Relaxed structures: Fm-3m Al(111) on P-421m BaSe3(100)

9 cells of Al(111) on 2 of BaSe3(100), with [1-10] along [01-1]; the film is strained by +0.2% and +0.0% in the plane and +0.1% along its normal. The learned potential PET-MAD placed the film on the substrate, for up to three pairs of terminations. DFT then relaxed up to 6 Å on each side of the interface, with the rest of the substrate held and the rest of the film rigid, and the same atoms of each slab alone.

The interface (Al54Ba14Se42), relaxed in r2SCAN+rVV10:
110
Lattice="4.2286 7.3075 0 -4.2286 7.3075 0 0 0 51.84" pbc="T T F"
Se -2.121 9.313 6.539
Se 2.107 9.313 6.539
Se 0.778 3.45 7.838
Se 0.779 10.758 7.838
Ba 0.023 0.088 8.241
Ba 0.023 7.395 8.241
Se -2.148 4.957 9.234
Se 2.08 4.957 9.234
Se -2.055 8.767 10.32
Se 2.173 8.767 10.32
Ba 0.017 3.712 11.635
Ba 0.017 11.02 11.635
Se -0.733 7.349 11.716
Se 3.495 7.349 11.716
Se -2.056 5.91 13.061
Se 2.172 5.91 13.061
Se -2.172 9.564 13.919
Se 2.056 9.564 13.919
Ba 0 0 15.317
Se 0.724 3.654 15.317
Ba 0 7.308 15.317
Se 0.724 10.961 15.317
Se -2.172 5.051 16.714
Se 2.056 5.051 16.714
Se -2.056 8.705 17.573
Se 2.172 8.705 17.573
Ba 0 3.654 18.971
Se -0.724 7.308 18.971
Se 3.504 7.308 18.971
Ba 0 10.961 18.971
Se -2.056 5.91 20.368
Se 2.172 5.91 20.368
Se -2.172 9.564 21.227
Se 2.056 9.564 21.227
Ba 0 0 22.625
Se 0.724 3.654 22.625
Ba 0 7.308 22.625
Se 0.724 10.961 22.625
Se -2.172 5.051 24.022
Se 2.056 5.051 24.022
Se -2.056 8.705 24.881
Se 2.172 8.705 24.881
Se -0.726 7.253 26.178
Ba 0.032 3.613 26.272
Se 3.477 7.298 26.278
Ba -0.038 10.924 26.315
Se 2.222 5.836 27.736
Se -1.978 5.863 27.668
Se -2.255 9.832 28.54
Se 2.208 10.017 29.023
Ba -0.003 7.82 29.401
Ba 0.096 0.253 29.571
Se 0.643 11.041 30.544
Se 2.044 6.4 31.846
Se 0.74 2.757 31.973
Se -1.831 7.023 31.977
Al 0.845 10.499 32.922
Al -3.448 8.135 33.682
Al 2.17 8.143 33.731
Al -0.768 3.234 33.8
Al -2.057 5.484 33.828
Al -0.54 8.213 33.812
Al -1.88 10.557 33.797
Al -0.577 12.902 33.753
Al 0.774 5.614 33.881
Al -0.598 1.64 36.038
Al -3.397 6.5 36.035
Al 2.228 6.507 36.043
Al -2.018 8.925 36.002
Al 0.836 4.014 36.076
Al -0.61 6.537 36.06
Al 0.821 8.969 36.117
Al -0.57 11.371 36.128
Al -2.004 4.053 36.163
Al 0.834 2.49 38.361
Al -0.575 4.926 38.361
Al 2.244 4.926 38.361
Al -1.985 7.362 38.361
Al 0.834 7.362 38.361
Al 3.653 7.362 38.361
Al -0.575 9.798 38.361
Al 2.244 9.798 38.361
Al 0.834 12.234 38.361
Al -0.575 3.302 40.659
Al -1.985 5.738 40.659
Al 0.834 5.738 40.659
Al -3.394 8.174 40.659
Al -0.575 8.174 40.659
Al 2.244 8.174 40.659
Al -1.985 10.61 40.659
Al 0.834 10.61 40.659
Al -0.575 13.046 40.659
Al -0.572 1.676 42.954
Al -1.982 4.112 42.954
Al 0.837 4.112 42.954
Al -3.392 6.548 42.954
Al -0.572 6.548 42.954
Al 2.247 6.548 42.954
Al -1.982 8.984 42.954
Al 0.837 8.984 42.954
Al -0.572 11.42 42.954
Al 0.836 2.49 45.272
Al -0.574 4.926 45.272
Al 2.245 4.926 45.272
Al -1.983 7.362 45.272
Al 0.836 7.362 45.272
Al 3.655 7.362 45.272
Al -0.574 9.798 45.272
Al 2.245 9.798 45.272
Al 0.836 12.234 45.272

The strained slab of Fm-3m Al(111) alone (Al54), relaxed in r2SCAN+rVV10:
54
Lattice="4.2286 7.3075 0 -4.2286 7.3075 0 0 0 25.6" pbc="T T F"
Al -0.598 3.206 7
Al -2.007 5.642 7
Al 0.812 5.642 7
Al -3.417 8.078 7
Al -0.598 8.078 7
Al 2.221 8.078 7
Al -2.007 10.513 7
Al 0.812 10.513 7
Al -0.598 12.949 7
Al -0.598 1.594 9.351
Al -2.007 4.03 9.351
Al 0.812 4.03 9.351
Al -3.417 6.466 9.351
Al -0.598 6.466 9.351
Al 2.221 6.466 9.351
Al -2.007 8.902 9.351
Al 0.812 8.902 9.351
Al -0.597 11.338 9.351
Al 0.813 2.431 11.65
Al -0.597 4.867 11.65
Al 2.222 4.867 11.65
Al -2.006 7.303 11.65
Al 0.813 7.303 11.65
Al 3.632 7.303 11.65
Al -0.597 9.739 11.65
Al 2.222 9.739 11.65
Al 0.813 12.175 11.65
Al -0.597 3.243 13.948
Al -2.006 5.679 13.948
Al 0.813 5.679 13.948
Al -3.416 8.115 13.948
Al -0.597 8.115 13.948
Al 2.222 8.115 13.948
Al -2.006 10.551 13.948
Al 0.813 10.551 13.948
Al -0.597 12.987 13.948
Al -0.594 1.617 16.243
Al -2.003 4.053 16.243
Al 0.816 4.053 16.243
Al -3.413 6.489 16.243
Al -0.594 6.489 16.243
Al 2.225 6.489 16.243
Al -2.003 8.925 16.243
Al 0.816 8.925 16.243
Al -0.594 11.361 16.243
Al 0.814 2.431 18.561
Al -0.595 4.867 18.561
Al 2.224 4.867 18.561
Al -2.005 7.303 18.561
Al 0.814 7.303 18.561
Al 3.633 7.303 18.561
Al -0.595 9.739 18.561
Al 2.224 9.739 18.561
Al 0.814 12.175 18.561
